Relaxed structures from a DFT study of these cases:
- a Si dangling bond (backed by three N) with Sb in place of the Si near the interface of SiO2 on Si3N4
- a Si dangling bond (backed by three N) near the interface of SiO2 on Si3N4

They can include metastable forms and reference structures, such as a clean host or a free molecule. Learned potentials proposed many of the starting structures, and made any amorphous part.

A periodic cell (H10N81O75SbSi96, charge -4), relaxed in r2SCAN:
263
Lattice="11.3 0 0 0 11.3 0 0.0291 0.0511 25.4063" pbc="T T T"
O 6.329 10.082 0.085
Si 6.898 8.564 0.213
O 9.016 5.899 0.349
N 1.799 6.435 0.305
Si 3.247 9.665 0.285
O 10.533 10.549 0.302
N 10.737 7.828 0.398
Si 9.666 2.212 0.679
O 5.031 5.867 0.747
N 4.218 8.297 0.773
O 11.123 2.912 0.878
N 1.708 9.215 0.862
Si 1.187 1.974 1.026
N 3.821 11.076 1.037
Si 6.166 4.753 1.077
Si 5.556 10.862 1.243
N 8.351 3.069 1.283
Si 3.509 3.805 1.303
Si 10.037 6.587 1.416
N 6.322 0.996 1.545
O 2.597 2.498 1.604
N 5.127 3.46 1.657
N 9.298 0.823 1.798
N 6.674 7.891 1.779
Si 1.548 6.099 1.943
Si 10.664 11.084 1.878
N 11.226 5.471 1.977
Si 7.812 1.558 2.058
N 0.708 0.844 2.175
N 2.742 4.95 2.283
Si 5.075 8.335 2.342
N 7.147 5.242 2.422
Si 1.358 9.119 2.588
Si 5.545 2.103 2.674
N 5.263 9.974 2.735
Si 8.073 3.851 2.814
N 11.031 9.714 2.823
Si 3.803 10.921 2.841
N 9.197 7.086 2.892
Si 7.445 6.892 2.962
H 10.307 9.027 3
N 1.552 7.469 3.068
N 7.098 2.495 3.379
N 4.373 1.132 3.504
Si 11.022 4.596 3.466
H 3.721 6.766 3.456
N 2.434 10.12 3.494
N 0.926 3.403 3.69
N 9.519 3.837 3.743
N 4.461 7.425 3.654
Si 0.736 1.677 3.809
Si 2.467 4.217 3.816
H 9.775 1.909 4.145
N 10.492 1.256 4.423
N 6.882 7.391 4.55
N 3.682 3.437 4.621
N 11.23 5.977 4.617
Si 9.733 6.725 4.564
N 2.014 1.115 4.8
N 2.51 5.528 4.826
Si 1.476 6.812 4.76
Si 3.591 1.81 4.915
N 8.511 5.572 5.136
Si 1.949 10.703 5.106
Si 5.294 7.181 5.159
H 7.431 2.459 5.306
Si 9.073 4.019 5.492
N 0.374 10.44 5.654
Si 10.317 0.346 5.824
N 9.318 7.827 5.822
N 4.99 5.656 5.949
Si 7.841 6.882 5.92
N 8.13 2.703 6.006
Si 3.52 4.706 6.074
N 1.926 7.698 6.174
N 3.158 10.167 6.222
N 8.949 10.725 6.316
H 11.006 4.891 6.359
H 5.64 10.698 6.364
N 4.243 1.543 6.47
N 5.123 8.283 6.529
N 10.277 4.244 6.629
Si 3.413 8.534 6.784
Si 9.338 9.127 6.91
Si 4.396 11.195 6.949
N 10.804 0.872 7.333
N 2.298 5.166 7.395
Si 5.874 5.287 7.407
N 7.071 6.602 7.394
Si 0.416 10.665 7.376
Si 4.432 3.015 7.458
Si 7.518 2.498 7.643
N 6.15 3.571 7.631
Si 1.886 6.768 7.724
N 7.756 9.184 7.776
Si 6.377 8.171 7.868
N 10.826 9.292 7.908
Si 8.036 10.94 7.862
N 6.848 0.908 7.984
N 1.674 0.202 8.155
Si 10.357 3.743 8.237
N 0.695 3.121 8.251
N 3.215 7.7 8.298
Si 0.567 1.472 8.53
N 9.022 2.697 8.55
Si 2.076 4.013 8.648
N 4.3 10.988 8.66
N 4.98 5.574 8.823
N 3.433 3.026 8.884
N 0.631 6.971 8.906
Si 0.32 8.632 9.272
N 8.966 11.174 9.285
Si 5.686 0.549 9.365
Si 4.327 7.014 9.433
Si 2.683 10.996 9.432
H 5.2 4.883 9.529
N 10.255 4.899 9.515
N 5.631 8.162 9.466
Si 9.481 1.496 9.752
N 1.763 9.546 9.869
N 11.161 1.36 10.098
N 1.751 4.821 10.145
Si 0.304 5.739 10.143
H 9.623 4.542 10.223
N 5.349 1.819 10.313
N 6.507 10.613 10.254
Si 3.78 2.261 10.456
N 2.602 0.957 10.604
Si 8.031 11.219 10.728
N 10.894 8.76 10.806
Si 5.83 9.186 10.84
N 8.302 1.615 10.979
N 3.845 6.511 11.016
Si 2.902 5.028 11.366
Si 1.006 1.222 11.548
Sb 9.513 7.472 11.51
Si 1.121 9.321 11.458
N 3.624 3.526 11.748
N 11.173 6.212 11.757
N 4.397 9.189 11.9
O 6.95 8.776 12.004
Si 3.684 7.654 12.286
N 0.87 10.763 12.252
N 1.979 8.073 12.419
N 8.542 10.876 12.359
Si 8.77 1.369 12.605
N 10.21 2.035 12.825
O 2.217 5.51 12.78
Si 1.074 6.663 12.881
O 5.601 4.68 13.027
Si 7.289 10.02 13.055
N 5.897 11.07 13.1
Si 4.383 3.582 13.304
Si 4.434 10.241 13.319
N 9.533 8.223 13.39
H 10.097 9.063 13.455
O 3.122 11.124 13.622
O 7.626 1.782 13.733
N 4.608 7.04 13.747
O 5.007 2.188 13.777
Si 1.508 10.866 13.79
Si 5.965 5.965 13.93
O 7.406 6.784 13.925
Si 6.188 1.162 14.033
Si 0.047 2.075 13.969
O 1.163 3.26 14.17
O 0.682 6.918 14.463
O 0.725 0.688 14.627
Si 8.327 8.014 14.553
O 3.521 3.943 14.708
O 1.29 9.525 14.707
N 7.431 9.475 14.708
N 4.697 9.521 14.922
Si 4.382 7.894 15.221
O 10.451 2.506 15.361
Si 2.149 3.39 15.413
O 6.187 5.21 15.374
Si 1.374 8.077 15.375
O 6.146 0.518 15.56
Si 6.119 10.175 15.643
O 2.886 7.633 15.748
O 9.007 7.791 16.018
O 2.357 1.942 16.235
O 5.43 7.393 16.4
O 1.431 4.398 16.547
Si 10.285 2.067 16.848
Si 6.218 6.016 16.753
O 10.321 5.719 16.879
O 0.728 8.229 16.868
O 8.771 1.569 17.138
O 0.045 0.95 17.346
Si 1.649 0.911 17.308
Si 9.189 6.799 17.265
O 6.071 9.897 17.272
O 1.951 10.575 17.443
Si 0.111 4.668 17.465
O 7.681 6.194 17.453
O 10.578 3.336 17.83
O 5.388 5.109 17.772
Si 1.191 9.253 18.038
O 4.687 2.738 18.338
Si 7.969 1.763 18.5
O 7.26 3.226 18.58
Si 5.817 10.741 18.618
O 6.836 0.665 18.678
O 2.249 1.538 18.704
Si 5.779 3.874 18.709
O 9.629 7.513 18.682
O 11.093 9.714 18.739
O 4.366 0.125 18.814
O 0.534 5.255 18.919
Si 3.802 1.616 19.097
O 2.071 8.392 19.158
Si 9.98 8.852 19.529
O 9.018 1.467 19.698
O 8.575 9.611 19.778
O 6.037 9.829 19.959
O 5.714 4.564 20.173
O 3.837 6.563 20.172
Si 2.503 7.478 20.44
Si 0.719 5.014 20.492
O 3.904 2.127 20.633
O 1.809 3.823 20.672
Si 7.381 9.834 20.86
Si 4.826 5.596 21.045
O 1.34 6.452 20.976
O 10.608 8.735 21.041
Si 8.965 0.977 21.228
O 10.65 4.563 21.302
Si 3.1 3.25 21.459
O 7.668 11.31 21.526
O 10.245 0.058 21.6
O 2.9 8.466 21.679
O 3.95 4.553 21.935
O 5.808 6.507 21.93
O 8.961 2.402 22.015
O 7.304 8.672 21.994
Si 10.849 9.949 22.118
O 1.13 10.252 22.348
Si 10.054 3.533 22.447
O 2.65 2.443 22.761
Si 6.833 7.356 22.844
Si 2.199 9.183 22.938
O 11.293 2.641 22.952
O 8.111 6.427 23.236
O 10.149 9.445 23.476
Si 1.407 2.898 23.658
O 9.367 4.297 23.701
O 1.446 4.578 23.723
O 1.283 8.124 23.76
O 3.687 6.499 23.966
O 3.242 9.784 24.031
Si 8.358 5.334 24.433
N 6.133 7.727 24.353
Si 2.544 5.464 24.557
H 9.55 1.785 24.71
O 1.515 1.818 24.859
O 6.953 4.721 24.997
O 3.366 4.199 25.146
Si 4.725 7.107 25.099
Si 9.986 9.233 25.071
O 8.462 8.84 25.285
Si 1.092 7.957 25.361

A periodic cell (H10N81O75SbSi96, charge -3, net moment 1 μB), relaxed in r2SCAN:
263
Lattice="11.3 0 0 0 11.3 0 0.0291 0.0511 25.4063" pbc="T T T"
O 6.315 10.084 0.085
Si 6.887 8.567 0.215
N 1.786 6.437 0.306
Si 3.235 9.667 0.287
O 10.526 10.551 0.301
O 8.999 5.906 0.355
N 10.725 7.832 0.403
Si 9.658 2.215 0.675
O 5.018 5.869 0.748
N 4.205 8.3 0.775
O 11.115 2.914 0.88
N 1.697 9.216 0.865
Si 1.179 1.977 1.028
N 3.807 11.08 1.039
Si 6.154 4.756 1.075
Si 5.543 10.864 1.242
N 8.34 3.07 1.278
Si 3.498 3.809 1.306
Si 10.024 6.591 1.417
N 6.31 0.997 1.545
O 2.585 2.504 1.613
N 5.115 3.464 1.66
N 9.29 0.826 1.796
N 6.662 7.895 1.782
Si 1.536 6.101 1.943
Si 10.654 11.086 1.875
N 11.214 5.474 1.978
Si 7.802 1.558 2.053
N 0.699 0.845 2.176
N 2.732 4.956 2.288
Si 5.063 8.339 2.341
N 7.134 5.244 2.422
Si 1.345 9.121 2.588
Si 5.535 2.104 2.671
N 5.25 9.978 2.737
Si 8.061 3.852 2.806
N 11.019 9.719 2.826
Si 3.791 10.924 2.84
N 9.184 7.087 2.896
Si 7.431 6.894 2.959
H 10.295 9.029 2.993
N 1.539 7.471 3.072
N 7.089 2.496 3.377
H 3.71 6.766 3.447
N 4.36 1.137 3.507
Si 11.009 4.598 3.461
N 2.422 10.122 3.497
N 0.913 3.406 3.692
N 9.506 3.838 3.739
N 4.446 7.426 3.652
Si 0.726 1.68 3.801
Si 2.452 4.221 3.817
H 9.761 1.906 4.125
N 10.481 1.261 4.415
N 3.662 3.441 4.632
N 11.216 5.976 4.62
Si 9.72 6.724 4.562
N 6.868 7.387 4.553
N 1.997 1.117 4.805
N 2.491 5.529 4.834
Si 1.46 6.814 4.758
Si 3.576 1.812 4.912
N 8.501 5.57 5.144
Si 1.935 10.704 5.099
Si 5.279 7.179 5.152
H 7.419 2.459 5.282
Si 9.061 4.015 5.481
N 0.358 10.437 5.651
Si 10.303 0.344 5.804
N 9.305 7.824 5.826
Si 7.827 6.879 5.92
N 8.107 2.704 5.995
N 4.972 5.659 5.952
Si 3.503 4.708 6.07
N 1.909 7.7 6.18
N 3.141 10.17 6.226
H 11.005 4.87 6.332
N 8.932 10.727 6.297
H 5.62 10.692 6.404
N 4.224 1.545 6.474
N 5.104 8.28 6.527
N 10.275 4.227 6.615
Si 3.397 8.536 6.781
Si 9.32 9.128 6.902
Si 4.367 11.2 6.96
N 10.787 0.879 7.318
N 2.288 5.172 7.409
Si 5.853 5.295 7.408
N 7.056 6.603 7.398
Si 0.398 10.662 7.366
Si 4.412 3.018 7.453
Si 7.488 2.51 7.62
N 6.128 3.579 7.639
Si 1.874 6.775 7.727
N 7.728 9.191 7.756
Si 7.992 10.942 7.812
Si 6.356 8.17 7.854
N 10.806 9.3 7.918
N 6.819 0.923 7.987
N 1.664 0.201 8.137
Si 10.346 3.759 8.227
N 0.684 3.135 8.269
N 3.199 7.713 8.306
Si 0.576 1.483 8.476
N 8.995 2.719 8.536
Si 2.076 4.021 8.658
N 4.273 11.008 8.68
N 4.959 5.58 8.829
N 3.424 3.019 8.892
N 0.628 6.982 8.927
N 8.94 11.176 9.226
Si 0.307 8.642 9.278
Si 5.666 0.551 9.377
Si 4.313 7.023 9.433
Si 2.657 11.019 9.436
H 5.2 4.899 9.538
N 10.259 4.902 9.517
N 5.619 8.17 9.46
Si 9.457 1.482 9.663
N 1.748 9.569 9.876
N 11.132 1.327 10.037
H 9.567 4.599 10.191
N 1.752 4.819 10.165
Si 0.308 5.743 10.153
N 6.515 10.614 10.248
N 5.31 1.783 10.371
Si 3.745 2.258 10.466
N 2.514 0.988 10.614
Si 8.051 11.191 10.687
N 10.897 8.777 10.828
Si 5.837 9.185 10.829
N 8.403 1.584 10.997
N 3.845 6.528 11.03
Si 2.912 5.037 11.381
Si 0.823 1.12 11.471
Sb 9.525 7.474 11.527
Si 1.131 9.321 11.462
N 3.624 3.521 11.762
N 11.184 6.215 11.773
N 4.417 9.221 11.906
O 6.955 8.754 11.993
Si 3.701 7.684 12.293
N 0.9 10.772 12.281
N 8.62 10.776 12.286
N 1.987 8.087 12.418
Si 8.962 1.212 12.55
N 10.559 1.684 12.707
O 2.223 5.507 12.798
Si 1.092 6.673 12.89
O 5.598 4.751 12.984
Si 7.338 9.991 13.032
N 5.989 11.097 13.079
Si 4.456 3.582 13.275
Si 4.51 10.285 13.311
N 9.569 8.191 13.418
H 10.148 9.02 13.489
O 3.187 11.173 13.597
O 7.889 1.679 13.723
O 5.259 2.278 13.744
N 4.618 7.088 13.756
Si 1.598 10.838 13.805
Si 5.966 6.002 13.93
Si 6.375 1.181 14.001
O 7.42 6.798 13.955
Si 0.018 1.973 14.132
O 1.106 3.172 14.225
O 0.738 6.921 14.483
Si 8.355 8.018 14.578
O 0.827 0.649 14.675
O 3.529 3.853 14.66
O 1.392 9.507 14.706
N 7.482 9.492 14.695
N 4.753 9.574 14.92
Si 4.431 7.946 15.234
O 10.245 2.327 15.304
Si 2.175 3.357 15.417
O 6.153 5.214 15.359
Si 1.434 8.067 15.404
O 6.274 0.558 15.531
Si 6.186 10.219 15.641
O 2.95 7.659 15.797
O 9.022 7.828 16.049
O 2.378 1.934 16.261
O 5.504 7.431 16.384
O 1.447 4.395 16.51
Si 6.239 6.021 16.741
Si 10.219 2.03 16.86
O 10.371 5.764 16.856
O 0.748 8.238 16.868
O 8.729 1.535 17.192
Si 1.652 0.914 17.34
O 0.044 0.973 17.321
Si 9.212 6.807 17.272
O 6.109 9.957 17.268
Si 0.13 4.683 17.437
O 7.718 6.158 17.414
O 1.937 10.584 17.461
O 10.544 3.363 17.705
O 5.394 5.138 17.767
Si 1.182 9.256 18.058
O 4.665 2.763 18.335
Si 7.937 1.783 18.557
O 7.244 3.252 18.581
Si 5.806 10.759 18.634
O 2.235 1.554 18.729
Si 5.761 3.898 18.711
O 9.631 7.501 18.7
O 11.071 9.713 18.729
O 4.346 0.138 18.792
O 6.797 0.702 18.754
O 0.537 5.197 18.912
Si 3.798 1.632 19.107
O 2.058 8.396 19.169
Si 9.967 8.853 19.54
O 9.009 1.502 19.731
O 8.557 9.607 19.776
O 6.02 9.83 19.959
O 5.695 4.579 20.174
O 3.817 6.561 20.18
Si 0.714 4.994 20.497
Si 2.486 7.475 20.451
O 3.916 2.131 20.641
O 1.815 3.818 20.681
Si 7.367 9.834 20.865
O 1.313 6.446 20.958
O 10.604 8.745 21.043
Si 4.812 5.604 21.058
Si 8.952 0.983 21.258
O 10.64 4.544 21.296
Si 3.105 3.249 21.476
O 7.657 11.31 21.529
O 10.235 0.062 21.604
O 2.881 8.461 21.687
O 5.796 6.518 21.932
O 3.949 4.554 21.951
O 7.294 8.675 21.996
O 8.945 2.4 22.052
Si 10.841 9.955 22.128
O 1.121 10.259 22.352
Si 10.047 3.532 22.463
O 2.649 2.436 22.768
Si 6.824 7.359 22.85
Si 2.185 9.187 22.945
O 11.29 2.638 22.954
O 8.101 6.428 23.236
O 10.134 9.447 23.478
Si 1.405 2.896 23.662
O 9.371 4.309 23.711
O 1.441 4.578 23.717
O 1.266 8.128 23.763
O 3.675 6.503 23.967
O 3.232 9.786 24.034
Si 8.348 5.339 24.436
N 6.123 7.729 24.357
Si 2.533 5.466 24.557
H 9.545 1.786 24.707
O 1.511 1.818 24.863
O 6.943 4.724 24.996
Si 4.713 7.11 25.1
Si 9.974 9.235 25.074
O 3.352 4.201 25.15
O 8.451 8.844 25.291
Si 1.079 7.959 25.364

A periodic cell (H10N81O75SbSi96, charge +1, net moment 1 μB), relaxed in r2SCAN:
263
Lattice="11.3 0 0 0 11.3 0 0.0291 0.0511 25.4063" pbc="T T T"
O 6.313 10.135 0.132
Si 6.88 8.616 0.235
N 1.809 6.475 0.325
Si 3.219 9.728 0.296
O 10.514 10.585 0.311
O 8.994 5.898 0.377
N 10.726 7.865 0.422
Si 9.651 2.239 0.662
O 4.991 5.933 0.798
N 4.196 8.365 0.814
O 11.087 2.952 0.943
N 1.679 9.268 0.866
Si 1.157 2.015 1.048
Si 6.116 4.802 1.068
N 3.781 11.142 1.083
N 8.306 3.075 1.242
Si 3.484 3.824 1.303
Si 5.511 10.903 1.268
Si 10.027 6.611 1.392
N 6.263 1.035 1.594
O 2.561 2.536 1.665
N 5.092 3.511 1.715
N 9.277 0.862 1.836
N 6.646 7.963 1.837
Si 1.552 6.137 1.943
Si 10.637 11.113 1.866
Si 7.775 1.578 2.037
N 11.227 5.515 1.986
N 0.675 0.886 2.218
N 2.732 4.961 2.321
N 7.119 5.267 2.419
Si 5.042 8.411 2.369
Si 1.319 9.19 2.562
Si 5.524 2.152 2.709
Si 8.044 3.87 2.74
N 5.218 10.05 2.796
Si 7.416 6.904 2.926
N 9.167 7.072 2.921
H 10.281 9.046 2.923
N 10.992 9.766 2.852
Si 3.768 11.014 2.877
N 1.504 7.541 3.061
N 7.095 2.537 3.383
Si 11 4.626 3.428
H 3.696 6.836 3.468
N 2.393 10.181 3.503
N 4.318 1.26 3.625
N 0.889 3.436 3.741
N 9.487 3.88 3.693
N 4.452 7.467 3.696
Si 0.715 1.703 3.826
Si 2.405 4.242 3.834
H 9.697 1.546 3.862
N 10.467 1.325 4.471
N 11.2 5.996 4.641
Si 9.71 6.74 4.551
N 6.886 7.238 4.603
N 2.458 5.668 4.719
Si 1.389 6.922 4.706
N 1.962 1.144 4.903
N 3.453 3.515 4.977
Si 3.537 1.853 5.098
Si 1.906 10.712 5.087
H 7.406 2.39 5.196
Si 5.272 7.158 5.172
N 8.56 5.518 5.28
Si 9.058 3.891 5.39
N 0.342 10.398 5.663
Si 10.296 0.299 5.771
N 8.056 2.652 5.949
N 9.289 7.785 5.861
Si 3.332 4.969 5.951
N 4.894 5.64 6.04
Si 7.834 6.838 5.995
N 1.884 7.701 6.192
N 3.096 10.142 6.225
H 10.939 4.891 6.259
N 8.927 10.681 6.273
H 5.57 10.662 6.434
N 5.105 8.259 6.54
N 10.229 4.233 6.582
N 4.195 1.528 6.676
Si 3.384 8.522 6.777
Si 9.321 9.097 6.91
Si 4.296 11.128 6.972
N 10.756 0.854 7.294
N 2.297 5.161 7.351
N 7.021 6.548 7.443
Si 0.385 10.639 7.367
Si 5.806 5.258 7.467
Si 7.467 2.473 7.554
N 6.076 3.533 7.657
Si 1.854 6.792 7.72
N 7.721 9.156 7.761
Si 7.996 10.897 7.761
N 6.807 0.863 7.928
Si 6.346 8.139 7.881
N 10.783 9.29 7.935
Si 4.68 2.537 8.089
N 1.647 0.21 8.151
N 0.58 3.173 8.224
Si 10.251 3.803 8.234
N 3.197 7.684 8.303
Si 0.541 1.493 8.399
N 8.937 2.722 8.495
Si 1.977 4.066 8.614
N 4.225 10.841 8.7
N 3.26 3.062 8.868
N 4.909 5.536 8.875
N 0.605 6.944 8.909
N 8.893 11.178 9.201
Si 5.666 0.37 9.25
Si 0.263 8.603 9.283
N 10.208 4.91 9.531
Si 4.304 7.019 9.456
N 5.626 8.153 9.484
Si 2.603 10.962 9.451
Si 9.412 1.478 9.603
H 5.273 4.98 9.642
N 5.104 1.862 9.715
N 1.71 9.536 9.872
N 11.103 1.315 9.966
N 1.724 4.815 10.142
H 9.452 4.701 10.171
Si 0.273 5.738 10.184
N 6.477 10.648 10.305
Si 3.571 2.3 10.429
N 2.417 0.995 10.678
Si 8.055 11.191 10.694
N 10.884 8.711 10.839
Si 5.85 9.155 10.871
N 8.442 1.593 10.993
N 3.846 6.515 11.039
Si 0.647 0.875 11.386
Si 2.923 5.032 11.357
Si 1.133 9.21 11.468
Sb 9.502 7.422 11.601
N 3.675 3.493 11.709
N 11.185 6.175 11.805
N 4.446 9.197 11.921
O 7.026 8.767 11.97
Si 3.73 7.659 12.33
N 0.921 10.684 12.272
N 8.69 10.766 12.252
N 2.001 8.018 12.398
Si 9.074 1.184 12.516
N 10.774 1.615 12.599
O 2.229 5.429 12.78
O 5.593 4.788 12.941
Si 1.114 6.611 12.923
N 6.061 11.096 13.046
Si 7.413 9.978 13.052
Si 4.521 3.576 13.267
Si 4.581 10.274 13.331
N 9.577 8.177 13.451
O 3.228 11.153 13.522
O 5.409 2.285 13.591
H 10.243 8.929 13.573
O 8.029 1.642 13.696
N 4.626 7.087 13.766
Si 1.669 10.755 13.806
Si 5.983 6.004 13.944
Si 6.484 1.176 13.981
O 7.425 6.819 13.955
Si 0.105 1.907 14.143
O 1.198 3.086 14.172
O 0.803 6.877 14.506
O 0.881 0.569 14.633
O 3.59 3.771 14.624
Si 8.37 8.011 14.632
O 1.488 9.424 14.669
N 7.525 9.508 14.705
N 4.805 9.58 14.917
O 10.248 2.22 15.204
O 6.169 5.184 15.341
Si 4.482 7.947 15.264
Si 2.231 3.31 15.42
O 6.33 0.578 15.497
Si 1.493 8.017 15.455
Si 6.228 10.238 15.672
O 3.014 7.635 15.841
O 9.044 7.843 16.084
O 2.404 1.889 16.241
O 5.605 7.425 16.343
O 1.488 4.379 16.444
Si 6.296 5.989 16.738
Si 10.216 2.012 16.804
O 10.459 5.811 16.832
O 0.776 8.243 16.875
O 8.723 1.558 17.151
O 0.06 0.98 17.264
Si 9.264 6.797 17.295
O 6.109 9.982 17.273
Si 1.667 0.909 17.368
Si 0.177 4.685 17.401
O 7.786 6.101 17.373
O 1.942 10.584 17.468
O 10.548 3.383 17.56
O 5.421 5.149 17.762
Si 1.19 9.261 18.086
O 4.66 2.794 18.357
Si 7.949 1.801 18.542
O 7.252 3.266 18.576
O 6.81 0.717 18.728
O 2.235 1.584 18.732
Si 5.772 3.915 18.733
O 9.657 7.482 18.724
O 11.066 9.708 18.726
Si 5.805 10.786 18.654
O 4.346 0.166 18.789
O 0.578 5.125 18.891
Si 3.801 1.656 19.13
O 2.074 8.408 19.178
Si 9.972 8.849 19.559
O 9.036 1.511 19.698
O 8.554 9.584 19.786
O 6.019 9.848 19.964
O 5.71 4.609 20.186
O 3.828 6.576 20.203
Si 0.724 4.99 20.492
Si 2.493 7.483 20.463
O 3.915 2.136 20.668
O 1.821 3.821 20.722
O 1.306 6.454 20.931
Si 7.366 9.852 20.87
Si 4.821 5.62 21.081
O 10.62 8.763 21.058
Si 8.959 1.005 21.233
O 10.641 4.562 21.289
Si 3.119 3.26 21.505
O 7.663 11.335 21.506
O 10.238 0.086 21.603
O 2.873 8.475 21.702
O 8.943 2.422 22.027
O 3.962 4.567 21.978
O 5.791 6.535 21.976
O 7.276 8.717 22.027
Si 10.84 9.984 22.13
Si 10.033 3.556 22.447
O 1.116 10.293 22.384
O 2.654 2.461 22.809
Si 6.814 7.399 22.867
Si 2.186 9.219 22.948
O 11.27 2.672 22.982
O 8.098 6.484 23.277
O 10.12 9.473 23.485
Si 1.391 2.926 23.664
O 9.338 4.318 23.71
O 1.434 4.609 23.75
O 1.271 8.152 23.774
O 3.68 6.546 23.99
O 3.228 9.819 24.055
Si 8.332 5.36 24.431
N 6.119 7.773 24.396
Si 2.542 5.497 24.552
H 9.578 1.77 24.71
O 1.487 1.866 24.896
O 6.915 4.769 25.014
Si 4.702 7.166 25.123
Si 9.965 9.266 25.069
O 3.366 4.236 25.164
Si 1.081 7.99 25.363
O 8.454 8.878 25.368
